Relaxed structures: P-4m2 Si3Ge(112) [diamond structure (110)] on Pnma LaRhO3(100)

1 cell of Si3Ge(112) on 1 of LaRhO3(100), with [1-10] along [001]; the film is strained by +1.6% and +0.8% in the plane and −0.5% along its normal. The learned potential PET-MAD placed the film on the substrate, for up to three pairs of terminations. DFT then relaxed up to 6 Å on each side of the interface, with the rest of the substrate held and the rest of the film rigid, and the same atoms of each slab alone.

The interface (Ge12H4La16O48Rh16Si36), relaxed in r2SCAN+rVV10:
132
Lattice="5.5137 0 0 0 7.8813 0 0 0 60.48" pbc="T T F"
O 4.577 0.152 7.268
O 4.574 3.784 7.27
La 5.465 5.908 7.91
O 2.372 1.965 8.081
Rh 2.915 0.082 8.318
Rh 2.913 3.846 8.32
La 5.485 1.969 8.423
O 3.226 5.907 8.362
O 1.098 4.309 9.355
O 1.102 7.502 9.358
O 3.773 0.321 10.088
O 3.771 3.627 10.091
La 2.617 5.912 10.747
O 0.523 1.97 10.837
Rh 0.001 0.001 11.063
Rh 0.002 3.937 11.064
O 4.974 5.91 11.218
La 2.795 1.972 11.482
O 1.662 4.318 12.255
O 1.657 7.504 12.259
O 4.436 0.39 12.817
O 4.436 3.55 12.817
La 0.083 5.911 13.616
O 2.22 1.97 13.832
Rh 2.757 0 13.963
Rh 2.757 3.941 13.963
O 3.294 5.911 14.094
La 5.431 1.97 14.31
O 1.078 4.331 15.109
O 1.078 7.491 15.109
O 3.834 0.39 15.678
O 3.834 3.55 15.678
La 2.674 5.911 16.476
O 0.537 1.97 16.693
Rh 0 0 16.823
Rh 0 3.941 16.823
O 4.977 5.911 16.954
La 2.84 1.97 17.171
O 1.679 4.331 17.969
O 1.679 7.491 17.969
O 4.436 0.39 18.538
O 4.436 3.55 18.538
La 0.083 5.911 19.337
O 2.22 1.97 19.553
Rh 2.757 0 19.684
Rh 2.757 3.941 19.684
O 3.294 5.911 19.815
La 5.431 1.97 20.031
O 1.078 4.331 20.83
O 1.078 7.491 20.83
O 3.834 0.39 21.399
O 3.834 3.55 21.399
La 2.674 5.911 22.197
O 0.537 1.97 22.414
Rh 0 0 22.544
Rh 0 3.941 22.544
O 4.977 5.911 22.675
La 2.84 1.97 22.892
O 1.679 4.331 23.69
O 1.679 7.491 23.69
O 4.437 0.374 24.238
O 4.394 3.573 24.266
La 0.053 5.921 25.054
O 2.196 1.97 25.358
Rh 2.694 3.975 25.438
Rh 2.717 7.838 25.398
O 3.26 5.903 25.64
La 5.389 1.948 25.688
O 1.081 7.508 26.506
O 1.02 4.37 26.624
O 3.618 0.263 27.25
O 3.64 3.661 27.291
O 0.262 1.908 27.995
La 2.419 5.96 27.95
La 2.566 1.965 28.393
Rh 5.271 3.791 28.536
Rh 5.233 7.86 28.458
O 4.63 5.848 29.168
O 1.58 7.801 29.518
O 1.605 4.125 29.562
Si 0.573 0.259 30.813
Ge 4.944 2.436 30.806
Si 4.954 6.113 30.83
Si 0.866 4.266 31.063
Ge 2.104 0.374 32.704
Si 3.513 2.327 32.741
Si 3.472 6.25 32.669
Si 2.232 4.284 32.899
Ge 4.913 6.283 34.617
Si 0.776 0.37 34.678
Si 4.918 2.294 34.654
Si 0.727 4.266 34.684
Si 2.143 0.344 36.587
Si 3.519 2.279 36.576
Ge 2.171 4.286 36.586
Si 3.522 6.293 36.596
Si 0.762 0.318 38.505
Ge 4.928 2.325 38.515
Si 0.765 4.332 38.525
Si 4.899 6.265 38.516
Ge 2.171 0.364 40.444
Si 2.143 4.304 40.445
Si 3.519 6.238 40.434
Si 3.522 2.37 40.454
Si 0.765 0.409 42.383
Si 4.899 2.342 42.373
Si 0.762 4.277 42.363
Ge 4.928 6.284 42.372
Si 2.143 0.381 44.302
Si 3.519 2.316 44.292
Ge 2.171 4.323 44.301
Si 3.522 6.33 44.312
Si 0.762 0.355 46.22
Ge 4.928 2.362 46.23
Si 0.765 4.369 46.241
Si 4.899 6.302 46.231
Si 2.151 4.338 48.149
Si 3.521 6.277 48.141
Ge 2.162 0.39 48.16
Si 3.516 2.392 48.168
Si 0.747 0.421 50.094
Si 4.915 2.373 50.066
Si 0.766 4.314 50.06
Ge 4.913 6.302 50.091
Si 2.171 0.417 51.963
Si 3.527 2.349 51.96
Ge 2.18 4.326 51.978
Si 3.475 6.334 51.996
H 1.336 0.447 53.204
H 4.375 2.346 53.191
H 1.292 4.303 53.234
H 4.331 6.336 53.22

The strained slab of P-4m2 Si3Ge(112) [diamond structure (110)] alone (Ge12H4Si36), relaxed in r2SCAN+rVV10:
52
Lattice="5.5137 0 0 0 7.8813 0 0 0 36" pbc="T T F"
Ge 4.638 2.279 6.659
Si 4.82 6.175 6.921
Si 0.308 0.335 7.479
Si 0.368 4.172 7.506
Si 3.466 6.169 8.846
Ge 2.175 0.316 8.9
Si 3.569 2.279 8.885
Si 2.177 4.19 8.936
Si 4.878 2.246 10.842
Si 0.72 4.201 10.831
Ge 4.861 6.197 10.815
Si 0.727 0.301 10.855
Si 2.112 0.278 12.774
Si 3.488 2.213 12.763
Ge 2.14 4.22 12.773
Si 3.491 6.227 12.784
Si 0.732 0.252 14.692
Ge 4.897 2.259 14.702
Si 0.734 4.266 14.712
Si 4.869 6.199 14.703
Ge 2.14 0.298 16.631
Si 3.491 2.304 16.641
Si 2.112 4.237 16.632
Si 3.488 6.172 16.621
Si 0.732 4.211 18.55
Si 0.734 0.343 18.57
Si 4.869 2.276 18.561
Ge 4.897 6.218 18.56
Si 2.112 0.315 20.489
Si 3.488 2.25 20.479
Ge 2.14 4.257 20.488
Si 3.491 6.263 20.499
Si 0.732 0.288 22.408
Ge 4.897 2.296 22.417
Si 0.734 4.302 22.428
Si 4.869 6.236 22.418
Ge 2.131 0.323 24.347
Si 2.12 4.272 24.336
Si 3.491 6.211 24.328
Si 3.486 2.326 24.355
Si 0.735 4.248 26.247
Si 0.716 0.355 26.282
Si 4.884 2.307 26.253
Ge 4.883 6.236 26.279
Si 3.496 2.283 28.148
Si 2.14 0.351 28.151
Ge 2.149 4.26 28.165
Si 3.445 6.268 28.183
H 1.305 0.381 29.391
H 4.345 2.28 29.378
H 1.261 4.237 29.422
H 4.3 6.27 29.407

The interface (Ge12H4La16O48Rh16Si36), relaxed in r2SCAN+rVV10:
132
Lattice="5.5137 0 0 0 7.8813 0 0 0 60.48" pbc="T T F"
O 0.769 3.782 7.255
O 4.546 7.867 7.267
O 2.494 1.834 7.95
La 5.409 5.768 8.077
La 5.453 1.83 8.346
Rh 2.888 7.808 8.338
Rh 2.443 3.696 8.401
O 3.092 5.752 8.379
O 1.068 7.503 9.346
O 1.229 4.506 9.695
O 4.052 3.386 9.755
O 3.78 0.299 10.079
O 0.588 1.946 10.822
La 2.694 5.976 10.854
Rh 0.016 0.002 11.078
Rh 0.024 3.881 11.121
O 5.002 5.882 11.231
La 2.872 2.018 11.438
O 1.665 4.33 12.301
O 1.663 7.54 12.27
O 4.436 0.39 12.831
O 4.436 3.55 12.831
La 0.083 5.911 13.63
O 2.22 1.97 13.846
Rh 2.757 0 13.977
Rh 2.757 3.941 13.977
O 3.294 5.911 14.108
La 5.431 1.97 14.324
O 1.078 4.331 15.123
O 1.078 7.491 15.123
O 3.834 0.39 15.691
O 3.834 3.55 15.691
La 2.674 5.911 16.49
O 0.537 1.97 16.707
Rh 0 0 16.837
Rh 0 3.941 16.837
O 4.977 5.911 16.968
La 2.84 1.97 17.184
O 1.679 4.331 17.983
O 1.679 7.491 17.983
O 4.436 0.39 18.552
O 4.436 3.55 18.552
La 0.083 5.911 19.35
O 2.22 1.97 19.567
Rh 2.757 0 19.698
Rh 2.757 3.941 19.698
O 3.294 5.911 19.828
La 5.431 1.97 20.045
O 1.078 4.331 20.843
O 1.078 7.491 20.843
O 3.834 0.39 21.412
O 3.834 3.55 21.412
La 2.674 5.911 22.211
O 0.537 1.97 22.427
Rh 0 0 22.558
Rh 0 3.941 22.558
O 4.977 5.911 22.689
La 2.84 1.97 22.905
O 1.679 4.331 23.704
O 1.679 7.491 23.704
O 4.467 0.368 24.25
O 4.403 3.576 24.284
La 0.108 5.907 25.089
O 2.258 1.971 25.421
Rh 2.763 7.828 25.389
Rh 2.735 3.986 25.459
O 3.306 5.906 25.615
La 5.434 1.937 25.672
O 1.158 7.497 26.537
O 1.125 4.45 26.793
O 3.817 3.713 27.146
O 3.758 0.201 27.212
O 0.355 1.942 27.963
La 2.576 6.011 27.972
La 2.675 1.948 28.235
Rh 5.38 0.004 28.469
Rh 5.493 3.847 28.498
O 4.811 5.877 29.14
O 1.725 7.866 29.497
O 4.158 2.993 29.811
Ge 1.088 4.11 30.828
Si 5.207 6.038 30.804
Si 0.784 0.218 30.876
Si 5.092 2.311 31.02
Si 2.301 0.199 32.73
Ge 3.681 6.087 32.663
Si 2.434 4.064 32.782
Si 3.709 2.092 32.87
Si 0.961 4.12 34.646
Si 5.086 6.058 34.64
Ge 0.949 0.141 34.689
Si 5.145 2.148 34.707
Si 2.352 0.125 36.609
Ge 3.703 2.132 36.598
Si 2.354 4.139 36.588
Si 3.731 6.074 36.599
Si 0.974 0.153 38.528
Si 5.109 2.087 38.538
Ge 0.946 4.093 38.527
Si 5.111 6.101 38.517
Si 2.354 0.18 40.446
Si 3.731 2.115 40.457
Si 2.352 4.048 40.466
Ge 3.703 6.054 40.456
Ge 0.946 0.134 42.385
Si 5.111 2.141 42.375
Si 0.974 4.076 42.386
Si 5.109 6.009 42.395
Si 2.352 0.089 44.324
Ge 3.703 2.095 44.314
Si 2.354 4.103 44.304
Si 3.731 6.037 44.315
Si 0.974 0.117 46.243
Ge 0.946 4.056 46.242
Si 5.111 6.064 46.233
Si 5.109 2.05 46.253
Si 2.352 0.141 48.153
Si 3.723 2.08 48.161
Si 2.357 4.027 48.18
Ge 3.712 6.029 48.172
Ge 0.96 0.116 50.104
Si 5.108 2.104 50.072
Si 0.958 4.045 50.078
Si 5.126 5.997 50.107
Si 2.398 0.084 52.008
Ge 3.694 2.092 51.99
Si 2.346 4.069 51.973
Si 3.703 6.001 51.976
H 1.542 0.082 53.233
H 4.581 2.115 53.247
H 1.498 4.072 53.204
H 4.537 5.971 53.216
